Relaxed surfaces of LaYO3 (R-3)

Miller indices refer to the conventional cell with roughly a = 6.0 Å, c = 15.7 Å. A slab's termination, or an adsorbate's site, needn't be the most stable one. Unless it was free, the lattice is the bulk crystal's, which may come from another functional.

A (0001) slab (6 La, 18 O and 6 Y atoms), relaxed in r2SCAN:
30
Lattice="5.9871 0 0 -2.9935 5.185 0 0 0 30.1192" pbc="T T F"
La 0 0 7.937
O 2.033 0.066 8.728
O 4.913 1.727 8.728
O 2.035 3.392 8.728
Y 0 3.457 9.695
Y 2.994 1.728 10.074
O 1.012 2.016 11.165
O -1.754 3.3 11.165
O 0.742 5.054 11.165
La 0 0 11.958
La 0 3.457 13.033
O 1.723 0.089 13.826
O 5.049 1.448 13.826
O 2.209 3.649 13.826
Y 2.994 1.728 14.721
Y 0 0 15.398
O 3.932 0.281 16.293
O 1.271 1.64 16.293
O 3.778 3.265 16.293
La 0 3.457 17.086
La 2.994 1.728 18.161
O -0.742 1.859 18.954
O 1.754 3.613 18.954
O -1.012 4.897 18.954
Y 0 0 20.046
Y 0 3.457 20.425
O 4.067 0.001 21.391
O 0.961 1.662 21.391
O 3.952 3.522 21.391
La 2.994 1.728 22.183

A (01-12) slab (6 La, 18 O and 6 Y atoms), relaxed in r2SCAN:
30
Lattice="5.9871 0 0 0 6.2181 0 0 0 26.8909" pbc="T T F"
O 0.867 3.958 8.022
O 1.948 0.829 8.071
La 2.891 4.924 8.106
Y 0.113 1.921 8.38
O 4.711 0.236 8.983
O 4.245 3.175 9.136
Y 3.027 1.47 9.978
La 5.948 4.782 10.106
O 0.917 2.258 10.366
O 2.272 5.403 10.402
O 3.785 1.135 12.077
O 5.031 4.279 12.268
La 5.975 1.971 12.481
Y 2.993 5.204 12.529
O 1.732 3.548 13.407
O 1.261 0.241 13.484
La 3.006 1.818 14.41
Y 0 4.803 14.361
O 3.949 5.728 14.623
O 5.195 2.655 14.814
O 2.076 1.531 16.525
O 0.721 4.604 16.488
La 3.033 5.225 16.785
Y 5.954 2.319 16.913
O 4.736 0.614 17.755
O 4.269 3.553 17.908
Y 2.88 1.868 18.511
O 1.045 2.96 18.82
La 0.103 5.084 18.784
O 2.126 6.05 18.869

A (11-20) slab (8 La, 24 O and 8 Y atoms), relaxed in r2SCAN:
40
Lattice="6.2181 0 0 0.4535 8.62 0 0 0 27.1414" pbc="T T F"
O 0.855 3.018 8.282
O 4.09 5.263 8.253
O 2.457 7.765 8.865
La 4.949 3.265 9.046
La 1.9 5.186 9.027
Y 1.943 1.314 9.272
Y 4.541 7.195 9.26
O 4.199 0.897 9.567
O 2.725 3.299 10.288
O 6.384 6.274 10.297
O 3.546 6.249 10.951
O 1.041 1.027 11.202
O 5.659 3.462 11.254
La 1.764 7.378 11.933
La 4.842 1.25 11.979
Y 1.538 3.12 12.17
Y 5.219 5.472 12.173
O 5.65 7.689 12.885
O 1.165 5.169 12.98
O 3.201 2.207 13.374
O 0.135 2.103 13.767
O 2.624 7.761 14.162
O 4.357 5.241 14.256
Y 1.798 1.19 14.971
Y 4.788 7.458 14.969
La 4.712 3.06 15.162
La 2.025 5.552 15.208
O 3.894 0.848 15.887
O 2.294 3.283 15.94
O 6.461 6.681 16.19
O 3.624 6.656 16.844
O 0.611 1.011 16.854
O 5.355 3.413 17.575
Y 1.393 2.996 17.87
Y 5.466 5.735 17.881
La 4.605 1.045 18.095
La 1.889 7.744 18.114
O 1.333 5.165 18.277
O 2.481 1.292 18.86
O 5.917 7.667 18.888

A (10-14) slab (8 La, 24 O and 8 Y atoms), relaxed in r2SCAN:
40
Lattice="5.9871 0 0 0 8.6319 0 0 0 27.8639" pbc="T T F"
O 0.825 5.857 8.371
O 2.492 3.55 8.732
O 3.815 7.79 8.829
Y 2.859 5.792 9.16
La 2.943 1.33 9.273
La 0.174 3.745 9.286
Y 5.855 7.398 9.592
O 0.733 0.934 9.712
O 4.84 5.4 10.255
O 4.273 2.276 10.849
O 1.737 6.512 10.912
O 1.01 3.469 11.519
O 5.265 7.867 11.793
Y 0.025 1.348 11.959
La 0.049 5.515 12.413
Y 3.052 3.15 12.542
La 3.067 7.515 12.56
O 2.089 1.034 12.867
O 3.833 5.195 13.202
O 4.753 2.112 13.691
O 1.235 6.52 14.173
O 2.154 3.437 14.662
O 3.898 7.598 14.997
La 2.92 1.117 15.304
Y 2.935 5.482 15.322
La 5.938 3.117 15.451
Y 5.962 7.283 15.905
O 0.722 0.765 16.071
O 4.977 5.163 16.345
O 4.251 2.12 16.952
O 1.714 6.356 17.015
O 1.147 3.232 17.609
O 5.254 7.698 18.152
Y 0.133 1.234 18.272
La 5.813 4.887 18.578
La 3.044 7.302 18.591
Y 3.128 2.84 18.704
O 2.172 0.841 19.035
O 3.495 5.082 19.132
O 5.162 2.775 19.493
